Relaxed surfaces of TmNi4Ge (Cmmm)

Miller indices refer to the conventional cell with roughly a = 5.0 Å, b = 8.3 Å, c = 4.0 Å. A slab's termination, or an adsorbate's site, needn't be the most stable one. Unless it was free, the lattice is the bulk crystal's, which may come from another functional.

A (001) slab (3 Ge, 12 Ni and 3 Tm atoms), relaxed in RPBE with the first 9 atoms held:
18
Lattice="4.8929 0 0 -2.2675 4.3358 0 0 0 25.4156" pbc="T T F"
Ge 1.313 2.168 6.318
Ni 2.446 0 6.491
Ni -1.134 2.168 6.491
Tm 0 0 8.355
Ni 2.476 1.463 8.427
Ni 0.149 2.872 8.427
Ni 2.446 0 10.446
Ni -1.134 2.168 10.446
Ge 1.313 2.168 10.446
Tm 0 0 12.438
Ni 2.505 1.446 12.468
Ni 0.12 2.89 12.468
Ni 2.446 0 14.514
Ni -1.134 2.168 14.514
Ge 1.313 2.168 14.463
Tm 0 0 16.276
Ni 2.44 1.485 16.519
Ni 0.185 2.851 16.519

A (001) slab with O added as an adsorbate (9 Ge, 36 Ni, 1 O and 9 Tm atoms), relaxed in RPBE with the first 27 atoms held:
55
Lattice="-7.1603 4.3358 0 -0.358 -8.6715 0 0 0 25.4156" pbc="T T F"
Ge -6.206 -2.168 6.318
Ge -1.313 -2.168 6.318
Ge -3.58 2.168 6.318
Ni -1.492 -6.504 6.491
Ni -5.072 -4.336 6.491
Ni -0.179 -4.336 6.491
Ni -3.759 -2.168 6.491
Ni -2.446 0 6.491
Ni -6.027 2.168 6.491
Tm -2.625 -4.336 8.355
Ni -5.042 -2.872 8.427
Ni -0.149 -2.872 8.427
Ni -7.369 -1.463 8.427
Ni -2.476 -1.463 8.427
Tm -4.893 0 8.355
Tm 0 0 8.355
Ni -2.417 1.463 8.427
Ni -4.744 2.872 8.427
Ni -1.492 -6.504 10.446
Ni -5.072 -4.336 10.446
Ni -0.179 -4.336 10.446
Ge -6.206 -2.168 10.446
Ni -3.759 -2.168 10.446
Ge -1.313 -2.168 10.446
Ni -2.446 0 10.446
Ni -6.027 2.168 10.446
Ge -3.58 2.168 10.446
Tm -2.627 -4.338 12.439
Tm -4.892 0.002 12.436
Ni -2.738 -7.227 12.468
Ni -5.135 -5.775 12.468
Ni -0.24 -5.78 12.466
Ni -5.011 -2.891 12.466
Ni -0.123 -2.893 12.465
Ni -2.507 -1.45 12.465
Tm 0 0 12.466
Ge -3.937 -6.502 14.437
Ni -1.484 -6.502 14.525
Ni -5.074 -4.329 14.525
Ni -0.185 -4.342 14.51
Ge -6.202 -2.163 14.459
Ni -3.762 -2.176 14.51
Ge -1.312 -2.167 14.464
Ni -2.44 -0.01 14.502
Ni -6.038 2.169 14.502
Tm -4.886 0.011 16.237
Tm -2.636 -4.354 16.251
Tm -7.508 -4.319 16.447
Ni -0.199 -2.888 16.506
Ni -2.467 -1.514 16.506
Ni -2.521 1.453 16.489
Ni -4.705 2.775 16.489
Ni -5.053 -2.781 16.575
Ni -7.283 -1.431 16.575
O -6.616 -2.846 17.653

A (001) slab with O added as an adsorbate (9 Ge, 36 Ni, 1 O and 9 Tm atoms), relaxed in RPBE with the first 27 atoms held:
55
Lattice="-7.1603 4.3358 0 -0.358 -8.6715 0 0 0 25.4156" pbc="T T F"
Ge -6.206 -2.168 6.318
Ge -1.313 -2.168 6.318
Ge -3.58 2.168 6.318
Ni -1.492 -6.504 6.491
Ni -5.072 -4.336 6.491
Ni -0.179 -4.336 6.491
Ni -3.759 -2.168 6.491
Ni -2.446 0 6.491
Ni -6.027 2.168 6.491
Tm -2.625 -4.336 8.355
Ni -5.042 -2.872 8.427
Ni -0.149 -2.872 8.427
Ni -7.369 -1.463 8.427
Ni -2.476 -1.463 8.427
Tm -4.893 0 8.355
Tm 0 0 8.355
Ni -2.417 1.463 8.427
Ni -4.744 2.872 8.427
Ni -1.492 -6.504 10.446
Ni -5.072 -4.336 10.446
Ni -0.179 -4.336 10.446
Ge -6.206 -2.168 10.446
Ni -3.759 -2.168 10.446
Ge -1.313 -2.168 10.446
Ni -2.446 0 10.446
Ni -6.027 2.168 10.446
Ge -3.58 2.168 10.446
Tm -2.631 -4.333 12.437
Ni -5.118 -5.786 12.471
Tm -7.511 -4.337 12.463
Ni -5.031 -2.884 12.463
Ni -0.127 -2.893 12.464
Ni -7.392 -1.446 12.461
Ni -2.496 -1.431 12.466
Tm -4.893 -0.002 12.45
Ni -2.392 1.441 12.466
Ni -1.495 -6.486 14.452
Ni -5.083 -4.332 14.501
Ge -6.216 -2.171 14.498
Ni -3.768 -2.158 14.467
Ge -1.297 -2.154 14.459
Ni -7.292 -0.004 14.497
Ni -2.445 -0.002 14.529
Ge -3.581 2.148 14.483
Ni -6.017 2.155 14.506
Tm -2.642 -4.319 16.225
Tm -4.884 0.007 16.283
Tm -7.158 4.315 16.435
Ni -5.043 -5.816 16.512
Ni -4.958 -2.85 16.499
Ni -0.197 -2.898 16.501
Ni -2.491 -1.593 16.493
Ni -7.389 -1.453 16.539
Ni -2.753 -7.12 16.562
O -1.146 -7.084 17.567

A (001) slab with O added as an adsorbate (9 Ge, 36 Ni, 1 O and 9 Tm atoms), relaxed in RPBE with the first 27 atoms held:
55
Lattice="-7.1603 4.3358 0 -0.358 -8.6715 0 0 0 25.4156" pbc="T T F"
Ge -6.206 -2.168 6.318
Ge -1.313 -2.168 6.318
Ge -3.58 2.168 6.318
Ni -1.492 -6.504 6.491
Ni -5.072 -4.336 6.491
Ni -0.179 -4.336 6.491
Ni -3.759 -2.168 6.491
Ni -2.446 0 6.491
Ni -6.027 2.168 6.491
Tm -2.625 -4.336 8.355
Ni -5.042 -2.872 8.427
Ni -0.149 -2.872 8.427
Ni -7.369 -1.463 8.427
Ni -2.476 -1.463 8.427
Tm -4.893 0 8.355
Tm 0 0 8.355
Ni -2.417 1.463 8.427
Ni -4.744 2.872 8.427
Ni -1.492 -6.504 10.446
Ni -5.072 -4.336 10.446
Ni -0.179 -4.336 10.446
Ge -6.206 -2.168 10.446
Ni -3.759 -2.168 10.446
Ge -1.313 -2.168 10.446
Ni -2.446 0 10.446
Ni -6.027 2.168 10.446
Ge -3.58 2.168 10.446
Tm -2.625 -4.336 12.437
Ni -5.122 -5.777 12.468
Ni -5.026 -2.886 12.467
Ni -0.129 -2.894 12.468
Ni -7.385 -1.45 12.467
Ni -2.496 -1.452 12.459
Tm -4.889 0 12.473
Tm -0.004 0 12.473
Ni -2.397 1.452 12.459
Ni -1.488 -6.524 14.492
Ni -0.201 -4.365 14.494
Ni -5.05 -4.306 14.494
Ge -6.206 -2.168 14.487
Ge -1.329 -2.158 14.464
Ni -3.763 -2.148 14.492
Ni -2.446 0 14.498
Ni -6.027 2.168 14.463
Ge -3.563 2.158 14.464
Tm -2.625 -4.336 16.289
Ni -4.903 -5.743 16.458
Ni -0.348 -2.928 16.458
Ni -5.046 -2.738 16.508
Ni -7.365 -1.598 16.508
Ni -2.595 -1.369 16.502
Ni -2.298 1.369 16.502
Tm -5.062 0.235 16.564
Tm -6.991 4.101 16.564
O -6.027 2.168 17.463
